Relaxed crystal structures

ScNbB4 (P6/mmm), relaxed in r2SCAN:
{"group": "P6/mmm", "cell": {"a": 3.091, "c": 6.899}, "sites": [["Nb", "1a", 0, 0, 0], ["Sc", "1b", 0, 0, 0.5], ["B", "4h", "1/3", "2/3", 0.2452]]}

ScNbB4 (Immm), relaxed in r2SCAN:
{"group": "Immm", "cell": {"a": 3.1, "b": 5.367, "c": 6.822}, "sites": [["Nb", "2a", 0, 0, 0], ["Sc", "2c", 0.5, 0.5, 0], ["B", "8l", 0, 0.3347, 0.2488]]}

ScTiNbB6 (P-6m2), relaxed in r2SCAN:
{"group": "P-6m2", "cell": {"a": 5.329, "c": 3.35}, "sites": [["Ti", "1a", 0, 0, 0], ["Sc", "1c", "1/3", "2/3", 0], ["Nb", "1e", "2/3", "1/3", 0], ["B", "6m", 0.331, 0.0005, 0.5]]}

Ti2NbB6 (P6/mmm), relaxed in r2SCAN:
{"group": "P6/mmm", "cell": {"a": 5.289, "c": 3.254}, "sites": [["Nb", "1a", 0, 0, 0], ["Ti", "2c", "1/3", "2/3", 0], ["B", "6k", 0.3362, 0, 0.5]]}

TiNbVB6 (P-6m2), relaxed in r2SCAN:
{"group": "P-6m2", "cell": {"a": 5.267, "c": 3.204}, "sites": [["Nb", "1a", 0, 0, 0], ["Ti", "1c", "1/3", "2/3", 0], ["V", "1e", "2/3", "1/3", 0], ["B", "6m", 0.3377, 0.0015, 0.5]]}

TiNbB4 (P6/mmm), relaxed in r2SCAN:
{"group": "P6/mmm", "cell": {"a": 3.065, "c": 6.538}, "sites": [["Nb", "1a", 0, 0, 0], ["Ti", "1b", 0, 0, 0.5], ["B", "4h", "1/3", "2/3", 0.2583]]}

TiNbAlB6 (P-6m2), relaxed in r2SCAN:
{"group": "P-6m2", "cell": {"a": 5.252, "c": 3.27}, "sites": [["Nb", "1a", 0, 0, 0], ["Ti", "1c", "1/3", "2/3", 0], ["Al", "1e", "2/3", "1/3", 0], ["B", "6m", 0.3372, 0.0014, 0.5]]}

NbMoSi4 (P4/mmm), relaxed in r2SCAN:
{"group": "P4/mmm", "cell": {"a": 3.232, "c": 8.023}, "sites": [["Nb", "1a", 0, 0, 0], ["Mo", "1d", 0.5, 0.5, 0.5], ["Si", "2g", 0, 0, 0.338], ["Si", "2h", 0.5, 0.5, 0.172]]}

Ti2NbB6 (R-3m), relaxed in r2SCAN:
{"group": "R-3m", "cell": {"a": 5.289, "c": 9.765}, "sites": [["Nb", "3a", 0, 0, 0], ["Ti", "6c", 0, 0, 0.3326], ["B", "18g", 0.3316, 0, 0.5]]}

Ti2NbB6 (P6/mmm), relaxed in r2SCAN:
{"group": "P6/mmm", "cell": {"a": 3.052, "c": 9.761}, "sites": [["Nb", "1a", 0, 0, 0], ["Ti", "2e", 0, 0, 0.3349], ["B", "4h", "1/3", "2/3", 0.1738], ["B", "2d", "1/3", "2/3", 0.5]]}
